Relaxed surfaces of Sr2IrO4 (I41/acd)

Miller indices refer to the conventional cell with roughly a = 5.5 Å, c = 25.9 Å. A slab's termination, or an adsorbate's site, needn't be the most stable one. Unless it was free, the lattice is the bulk crystal's, which may come from another functional.

A (001) slab (4 Ir, 16 O and 8 Sr atoms, net moment 3.6 μB), relaxed in r2SCAN:
28
Lattice="5.4749 0 0 0 5.4749 0 0 0 26.0189" pbc="T T F"
O 0 1.369 7.704
O 2.737 4.106 7.704
Sr 2.737 1.369 7.844
Sr 0 4.106 7.844
O 1.698 0.329 9.748
O 3.777 2.408 9.748
O 1.04 3.066 9.748
O 4.435 5.146 9.748
Ir 0 1.369 9.751
Ir 2.737 4.106 9.751
Sr 2.737 1.369 11.705
Sr 0 4.106 11.705
O 0 1.369 11.828
O 2.737 4.106 11.828
O 2.737 1.369 14.191
O 0 4.106 14.191
Sr 0 1.369 14.313
Sr 2.737 4.106 14.313
O 4.435 0.329 16.271
Ir 2.737 1.369 16.268
O 1.04 2.408 16.271
O 3.777 3.066 16.271
Ir 0 4.106 16.268
O 1.698 5.146 16.271
Sr 0 1.369 18.175
Sr 2.737 4.106 18.175
O 2.737 1.369 18.314
O 0 4.106 18.314

A (001) slab with H added as an adsorbate (1 H, 8 Ir, 32 O and 16 Sr atoms, net moment 6.4 μB), relaxed in r2SCAN with the first 28 atoms held:
57
Lattice="5.4749 5.4749 0 -5.4749 5.4749 0 0 0 26.0189" pbc="T T F"
O 0 1.369 6.454
O -2.737 4.106 6.454
O 2.737 4.106 6.454
O 0 6.844 6.454
Sr 0 4.106 6.594
Sr -2.737 6.844 6.594
Sr 2.737 6.844 6.594
Sr 0 9.581 6.594
Ir 0 1.369 8.501
O -1.698 2.408 8.498
O 1.04 3.066 8.498
Ir -2.737 4.106 8.501
Ir 2.737 4.106 8.501
O -1.04 5.146 8.498
O 4.435 5.146 8.498
O -3.777 5.804 8.498
O 1.698 5.804 8.498
Ir 0 6.844 8.501
O -1.698 7.883 8.498
O 1.04 8.541 8.498
Sr 0 4.106 10.455
Sr -2.737 6.844 10.455
Sr 2.737 6.844 10.455
Sr 0 9.581 10.455
O 0 1.369 10.578
O -2.737 4.106 10.578
O 2.737 4.106 10.578
O 0 6.844 10.578
O -2.763 6.883 12.936
O 2.695 6.888 12.942
O -0.026 9.528 12.914
O -0.027 4.069 12.974
Sr 0.033 1.371 13.052
Sr -2.725 4.086 13.058
Sr 2.762 4.104 13.064
Sr 0.019 6.867 13.064
O -3.833 5.15 14.936
O 4.394 5.787 14.916
Ir -0.018 4.114 14.988
O 1.696 5.147 14.995
O -1.057 5.818 14.981
Ir -2.772 6.833 15.006
Ir 2.725 6.853 15.016
Ir -0.045 9.561 14.97
O 1.006 2.401 15.083
O -1.723 3.085 15.101
O 1.029 7.888 15.1
O -1.733 8.517 15.072
Sr -0.008 1.173 16.846
Sr -2.997 4.061 16.858
Sr 2.772 4.179 16.904
Sr -0.16 6.934 16.903
O -2.78 6.748 17.075
O 2.799 6.825 17.083
O -0.056 9.596 17.084
O 0.136 4.308 17.219
H -0.396 3.764 17.808

A (001) slab with H added as an adsorbate (1 H, 8 Ir, 32 O and 16 Sr atoms, net moment 6.3 μB), relaxed in r2SCAN with the first 28 atoms held:
57
Lattice="5.4749 5.4749 0 -5.4749 5.4749 0 0 0 26.0189" pbc="T T F"
O 0 1.369 6.454
O -2.737 4.106 6.454
O 2.737 4.106 6.454
O 0 6.844 6.454
Sr 0 4.106 6.594
Sr -2.737 6.844 6.594
Sr 2.737 6.844 6.594
Sr 0 9.581 6.594
Ir 0 1.369 8.501
O -1.698 2.408 8.498
O 1.04 3.066 8.498
Ir -2.737 4.106 8.501
Ir 2.737 4.106 8.501
O -1.04 5.146 8.498
O 4.435 5.146 8.498
O -3.777 5.804 8.498
O 1.698 5.804 8.498
Ir 0 6.844 8.501
O -1.698 7.883 8.498
O 1.04 8.541 8.498
Sr 0 4.106 10.455
Sr -2.737 6.844 10.455
Sr 2.737 6.844 10.455
Sr 0 9.581 10.455
O 0 1.369 10.578
O -2.737 4.106 10.578
O 2.737 4.106 10.578
O 0 6.844 10.578
O 0 4.106 12.939
O 2.737 6.844 12.921
O 0 9.581 12.939
O -2.737 6.844 12.955
Sr -0.032 1.393 13.065
Sr -2.761 4.075 13.064
Sr 2.761 4.138 13.064
Sr 0.032 6.82 13.065
Ir -2.737 6.844 14.932
O 1.035 2.404 15.045
O -1.689 3.061 15.009
Ir 0 4.106 15.016
O -3.772 5.141 15.045
O 1.689 5.152 15.009
O -1.035 5.809 15.045
O 4.429 5.795 15.009
Ir 2.737 6.844 14.995
O 1.046 7.892 15.009
O -1.703 8.546 15.045
Ir 0 9.581 15.016
Sr -0.088 1.383 16.898
Sr -2.752 4.019 16.898
Sr 2.752 4.194 16.898
Sr 0.088 6.829 16.898
O 0 4.106 17.078
O 2.737 6.844 17.086
O 0 9.581 17.078
O -2.737 6.844 17.433
H -2.737 6.844 18.396

A (001) slab with CH3 added as an adsorbate (1 C, 3 H, 8 Ir, 32 O and 16 Sr atoms, net moment 6.4 μB), relaxed in r2SCAN with the first 28 atoms held:
60
Lattice="5.4749 5.4749 0 -5.4749 5.4749 0 0 0 26.0189" pbc="T T F"
O 0 1.369 6.454
O -2.737 4.106 6.454
O 2.737 4.106 6.454
O 0 6.844 6.454
Sr 0 4.106 6.594
Sr -2.737 6.844 6.594
Sr 2.737 6.844 6.594
Sr 0 9.581 6.594
Ir 0 1.369 8.501
O -1.698 2.408 8.498
O 1.04 3.066 8.498
Ir -2.737 4.106 8.501
Ir 2.737 4.106 8.501
O -1.04 5.146 8.498
O 4.435 5.146 8.498
O -3.777 5.804 8.498
O 1.698 5.804 8.498
Ir 0 6.844 8.501
O -1.698 7.883 8.498
O 1.04 8.541 8.498
Sr 0 4.106 10.455
Sr -2.737 6.844 10.455
Sr 2.737 6.844 10.455
Sr 0 9.581 10.455
O 0 1.369 10.578
O -2.737 4.106 10.578
O 2.737 4.106 10.578
O 0 6.844 10.578
O -0.011 4.139 12.94
O 2.786 6.841 12.913
O -0.028 9.625 12.934
O -2.694 6.853 12.986
Sr -0.017 1.358 13.067
Sr -2.747 4.072 13.057
Sr 2.751 4.117 13.062
Sr -0.005 6.81 13.056
O 1.079 7.924 14.902
O 1.033 2.424 14.993
O -1.67 3.089 15.028
Ir 0.013 4.136 15.013
O -3.766 5.154 14.993
O 1.705 5.182 14.997
Ir -2.732 6.865 14.99
Ir 2.769 6.866 14.971
Ir 0.007 9.593 15.006
O -1.022 5.836 15.108
O 4.445 5.804 15.08
O -1.698 8.57 15.062
Sr 0.256 6.846 16.849
Sr -0.118 1.511 16.909
Sr -2.788 4.068 16.868
Sr 2.784 4.249 16.883
O 0.04 4.139 17.078
O 2.747 6.89 17.082
O 0.042 9.518 17.065
O -3.041 6.883 17.298
C -2.29 6.873 18.468
H -1.633 5.982 18.584
H -1.618 7.753 18.585
H -2.933 6.877 19.362

A (001) slab (8 Ir, 32 O and 16 Sr atoms, net moment 7 μB), relaxed in r2SCAN with the first 28 atoms held:
56
Lattice="5.4749 5.4749 0 -5.4749 5.4749 0 0 0 26.0189" pbc="T T F"
O 0 1.369 6.454
O -2.737 4.106 6.454
O 2.737 4.106 6.454
O 0 6.844 6.454
Sr 0 4.106 6.594
Sr -2.737 6.844 6.594
Sr 2.737 6.844 6.594
Sr 0 9.581 6.594
Ir 0 1.369 8.501
O -1.698 2.408 8.498
O 1.04 3.066 8.498
Ir -2.737 4.106 8.501
Ir 2.737 4.106 8.501
O -1.04 5.146 8.498
O 4.435 5.146 8.498
O -3.777 5.804 8.498
O 1.698 5.804 8.498
Ir 0 6.844 8.501
O -1.698 7.883 8.498
O 1.04 8.541 8.498
Sr 0 4.106 10.455
Sr -2.737 6.844 10.455
Sr 2.737 6.844 10.455
Sr 0 9.581 10.455
O 0 1.369 10.578
O -2.737 4.106 10.578
O 2.737 4.106 10.578
O 0 6.844 10.578
O 0.007 4.104 12.942
O -2.739 6.823 12.941
O 2.737 6.825 12.939
O 0.005 9.579 12.939
Sr -0.005 1.361 13.065
Sr -2.744 4.104 13.064
Sr 2.735 4.105 13.065
Sr -0.002 6.833 13.064
O 1.043 2.401 15.017
O -1.693 3.054 15.008
Ir 0.002 4.096 15.018
O -3.78 5.141 15.035
O 1.697 5.138 15.034
O -1.04 5.789 15.028
O 4.432 5.789 15.028
Ir -2.736 6.833 15.018
Ir 2.739 6.834 15.018
O 1.046 7.878 15.011
O -1.688 8.525 15.008
Ir 0.003 9.572 15.016
Sr 0.007 1.359 16.923
Sr -2.723 4.095 16.923
Sr 2.749 4.084 16.921
Sr 0.007 6.842 16.921
O -0.005 4.087 17.06
O -2.735 6.846 17.069
O 2.739 6.845 17.065
O -0.001 9.561 17.063
